Relaxed surfaces of In2B3Se3 (P-1)

Miller indices refer to the conventional cell with roughly a = 11.5 Å, b = 11.5 Å, c = 9.8 Å, alpha = 107.2°, beta = 71.9°, gamma = 69.7°. A slab's termination, or an adsorbate's site, needn't be the most stable one. Unless it was free, the lattice is the bulk crystal's, which may come from another functional.

A (001) slab (24 B, 16 In and 24 Se atoms), relaxed in r2SCAN:
64
Lattice="11.5281 0 0 -4.0019 10.8214 0 0 0 30.2122" pbc="T T F"
In 2.101 2.475 7.324
Se -3.101 10.673 7.353
In -2.118 8.156 7.501
Se 4.774 10.565 8.627
Se -0.503 2.911 8.871
Se 7.212 7.479 9.292
B -3.481 10.684 9.313
B 6.342 10.672 9.867
B -0.168 1.323 10.049
Se 3.112 1.895 9.974
Se -0.909 8.719 10.135
B 7.401 9.268 10.195
B 1.492 0.84 10.493
B -2.501 9.878 10.574
In 3.245 10.792 10.643
In -1.285 4.075 11.02
In 9.007 6.544 10.957
In 4.543 0.072 11.203
B 10.283 0.815 11.386
B 6.302 9.862 11.45
B 0.384 1.429 11.769
Se 8.684 1.921 11.903
Se 4.67 8.78 11.9
B 7.957 9.383 11.901
B 1.438 0.024 12.082
B 11.269 0.009 12.635
Se 0.524 3.198 12.726
Se 8.276 7.818 13.134
Se -0.96 10.796 13.308
In 5.802 8.43 14.222
Se 6.913 10.785 14.614
In 9.926 2.648 14.691
In 4.627 1.555 15.521
Se 3.638 4.239 15.599
In 4.749 6.594 15.99
Se -0.017 4.228 16.905
Se 2.275 7.206 17.078
Se 2.501 1.004 17.487
B 3.283 4.193 17.577
B 1.587 4.178 18.13
Se 5.868 2.282 18.309
B 2.593 5.641 18.311
Se 5.881 6.244 18.312
B 2.64 2.773 18.443
B 4.269 3.388 18.826
B 4.248 5.162 18.763
In -1.519 4.13 19.01
In 4.31 0.128 19.193
In 1.544 8.48 19.255
In 7.306 4.232 19.57
B 1.524 5.146 19.638
B 1.533 3.363 19.719
B 3.15 5.756 20.018
Se -0.068 6.304 20.077
Se -0.087 2.308 20.239
B 3.193 2.879 20.163
B 4.208 4.352 20.345
B 2.504 4.34 20.899
Se 3.338 7.545 20.92
Se 3.527 1.291 21.341
Se 5.776 4.459 21.585
In 1.141 6.868 22.711
In 0.923 1.727 22.888
Se 2.124 4.351 22.859

A (01-1) slab (24 B, 16 In and 24 Se atoms), relaxed in r2SCAN:
64
Lattice="11.5144 0 0 -4.5069 10.6106 0 0 0 31.7541" pbc="T T F"
In 0.544 5.644 7.545
In 4.361 6.712 7.815
Se 2.914 4.222 8.025
Se -0.666 3.97 9.47
Se 1.593 7.366 9.577
B 2.61 4.286 9.999
Se 1.771 1.064 10.105
Se 5.236 6.308 10.537
B 0.947 4.258 10.632
Se 5.242 2.433 10.683
B 1.926 5.755 10.731
B 2.025 2.868 10.934
B 3.596 5.301 11.11
B 3.646 3.523 11.234
In 3.749 0.256 11.469
In 9.373 4.477 11.592
In 6.631 4.414 11.755
In 0.641 8.514 11.781
B 0.901 5.274 12.124
B 0.962 3.498 12.225
B 2.522 5.925 12.415
B 2.632 3.053 12.62
Se -0.671 2.435 12.731
B 3.601 4.549 12.729
Se -0.688 6.338 12.75
Se 2.752 7.803 13.125
B 1.934 4.513 13.351
Se 2.991 1.467 13.809
Se 5.183 4.865 13.923
In 0.563 2.086 15.027
Se 1.568 4.499 15.338
In 2.866 9.54 15.696
In 4.188 3.314 16.058
Se 5.486 8.356 16.416
In 10.998 0.158 16.727
Se 1.871 7.99 17.831
Se 8.57 0.777 17.945
B 5.12 8.342 18.403
Se 4.302 5.052 18.629
Se 7.742 6.517 19.004
B 3.454 8.306 19.025
Se -3.789 10.42 19.023
B 4.422 9.802 19.134
B 4.533 6.929 19.339
B 6.092 9.356 19.529
B 6.153 7.581 19.63
In 6.413 4.34 19.973
In 0.423 8.44 19.999
In -2.319 8.378 20.162
In 7.812 1.988 20.285
B 3.408 9.331 20.52
B 3.458 7.554 20.644
B 5.029 9.987 20.82
B 5.128 7.099 21.023
B 6.107 8.596 21.122
Se 1.812 10.422 21.071
Se 1.818 6.547 21.217
Se 9.791 1.18 21.649
B 4.444 8.569 21.755
Se 5.461 5.489 22.177
Se 7.72 8.885 22.284
Se 4.14 8.632 23.729
In 2.693 6.143 23.939
In 6.51 7.211 24.209

A (101) slab (24 B, 16 In and 24 Se atoms), relaxed in r2SCAN:
64
Lattice="11.5144 0 0 4.6561 10.5565 0 0 0 30.0823" pbc="T T F"
Se 15.582 10.056 7.174
In 6.04 8.349 7.252
Se 12.206 2.925 8.581
Se 7.636 10.289 8.615
B 15.913 10.317 9.12
Se 8.598 1.666 9.224
In 9.598 4.384 9.365
Se 5.306 7.115 9.668
B 11.871 1.32 9.752
Se 13.214 8.606 9.843
B 6.037 10.425 9.824
B 10.199 0.824 10.101
B 4.999 9.025 10.242
B 14.854 9.637 10.392
In 1.825 4.052 10.62
In 7.126 0.197 10.811
In 9.05 10.409 10.811
In 2.918 6.567 10.998
B 1.333 0.975 11.228
B 11.188 1.578 11.367
B 5.987 9.789 11.521
B 10.153 0.184 11.787
Se 2.964 2.004 11.805
B 4.318 9.29 11.871
Se 10.872 3.481 11.955
In 6.56 6.249 12.406
Se 7.582 8.971 12.43
B 0.263 0.301 12.484
Se 8.567 0.337 13.015
Se 3.972 7.712 13.077
In 10.004 2.319 14.256
Se 0.494 0.729 14.439
Se 6.514 5.629 15.643
In 8.518 4.039 15.827
Se 7.691 9.202 17.005
Se 9.955 6.021 17.067
B 6.745 6.057 17.598
In 0.447 0.109 17.676
Se 4.081 7.943 17.653
Se 7.65 2.877 18.127
B 7.346 7.624 18.211
Se 4.044 4.354 18.277
B 8.369 6.174 18.296
B 5.677 7.126 18.561
B 7.334 4.78 18.715
B 5.675 5.383 18.854
In 8.746 10.348 19.085
In 11.396 6.161 19.271
In 14.128 6.506 19.271
In 5.183 2.306 19.462
B 8.324 7.278 19.69
B 6.664 7.89 19.841
B 8.323 5.534 19.981
Se 9.964 8.309 20.24
B 6.651 5.038 20.33
B 5.627 6.49 20.258
Se 6.358 9.799 20.414
In 8.924 1.975 20.717
Se 9.924 4.692 20.859
B 7.265 6.598 20.962
Se 6.316 3.433 21.501
Se 4.028 6.625 21.467
In 5.624 8.566 22.831
Se 7.596 6.858 22.909

A (313) slab (48 B, 32 In and 48 Se atoms), relaxed in r2SCAN with the first 92 atoms held:
128
Lattice="12.5888 0 0 1.4286 30.4895 0 0 0 29.8115" pbc="T T F"
B 0.893 1.288 11.5
Se 10.666 22.262 11.525
B 2.922 30.098 11.54
B 11.706 1.256 11.624
Se 7.693 24.366 11.635
In 3.834 26.899 11.704
B 1.507 29.042 11.722
B 12.641 30.045 11.769
B 7.63 21.1 11.854
In 11.463 27.064 11.898
Se 9.77 18.517 11.985
Se 5.829 18.405 12.107
Se 4.472 22.176 12.135
In 12.444 20.03 12.17
In 7.889 1.186 12.262
Se 1.916 2.811 12.324
Se 4.701 29.529 12.297
Se 10.563 2.7 12.446
In 10.299 24.642 12.533
B 0.115 0.116 12.577
Se 1.113 11.692 12.55
B 9.121 21.661 12.662
B 7.666 22.664 12.709
In 5.339 24.807 12.727
B 8.627 19.961 12.807
Se 1.48 27.34 12.796
B 6.852 19.928 12.931
B 6.251 21.607 12.892
Se 11.096 29.444 12.907
In 11.267 10.999 12.958
In 2.793 0.944 14.163
Se 4.393 12.988 14.215
B 9.238 20.825 14.23
B 8.637 22.504 14.19
Se 1.42 15.093 14.325
B 6.862 22.472 14.315
In 10.15 17.626 14.394
B 7.822 19.768 14.412
B 1.357 11.827 14.544
B 6.368 20.771 14.459
Se 0.358 0.251 14.571
In 5.19 17.79 14.588
Se 3.497 9.243 14.675
Se 12.144 9.132 14.797
Se 10.788 12.903 14.825
In 6.171 10.757 14.86
Se 11.017 20.256 14.987
In 3.045 22.402 14.952
Se 9.66 24.027 15.014
Se 5.718 23.916 15.136
Se 7.429 2.419 15.24
In 4.026 15.369 15.223
B 7.859 21.333 15.267
B 2.848 12.388 15.352
B 1.393 13.391 15.399
In 11.654 15.533 15.418
B 2.354 10.687 15.497
Se 7.796 18.067 15.486
In 4.994 1.726 15.648
B 0.579 10.655 15.621
B 12.567 12.334 15.582
Se 4.823 20.171 15.597
Se 10.709 3.715 16.905
B 2.965 11.552 16.92
B 2.364 13.231 16.881
In 10.537 22.16 16.853
Se 7.736 5.819 17.015
B 13.178 13.199 17.005
In 3.877 8.353 17.084
B 1.549 10.495 17.102
B 12.684 11.498 17.15
B 7.672 2.553 17.234
In 11.505 8.517 17.278
Se 8.102 21.467 17.261
Se 11.242 30.46 17.365
In 12.487 1.484 17.55
Se 4.515 3.63 17.515
Se 7.3 30.348 17.488
In 9.361 13.129 17.642
Se 4.744 10.983 17.677
Se 3.387 14.754 17.704
Se 12.034 14.643 17.826
In 10.342 6.096 17.913
B 9.163 3.114 18.042
B 1.586 12.059 17.957
B 7.709 4.118 18.09
In 5.381 6.26 18.108
B 8.67 1.414 18.187
Se 1.523 8.793 18.176
B 6.894 1.382 18.311
B 6.293 3.061 18.272
Se 11.138 10.898 18.287
Se 13.863 30.221 7.146
In 11.42 29.436 7.505
Se 2.986 0.929 8.864
Se 12.579 3.176 8.922
B 13.924 30.372 9.138
Se 3.442 27.772 9.305
Se 9.274 0.827 9.378
Se 12.201 27.584 9.446
In 6.101 29.273 9.583
In 2.762 3.508 9.779
In 10.189 3.362 9.938
Se 7.535 20.961 9.872
B 1.399 0.441 9.974
B 12.52 1.456 9.99
In 5.023 20.281 10.134
B 2.31 29.228 10.117
B 11.082 0.368 10.17
B 13.138 29.18 10.23
B 9.294 2.301 19.642
B 8.666 3.979 19.582
B 6.905 3.931 19.695
In 4.193 12.878 19.677
B 7.856 1.213 19.822
B 6.388 2.229 19.838
Se 1.681 12.198 19.94
In 11.615 29.798 19.873
In 6.454 29.652 20.032
In 3.115 3.886 20.228
Se 11.102 1.843 20.433
Se 9.603 5.575 20.366
Se 5.774 5.387 20.506
B 7.88 2.787 20.673
Se 4.801 1.741 20.948
Se 9.226 29.983 20.889
In 10.385 3.724 22.306
Se 7.941 2.938 22.666
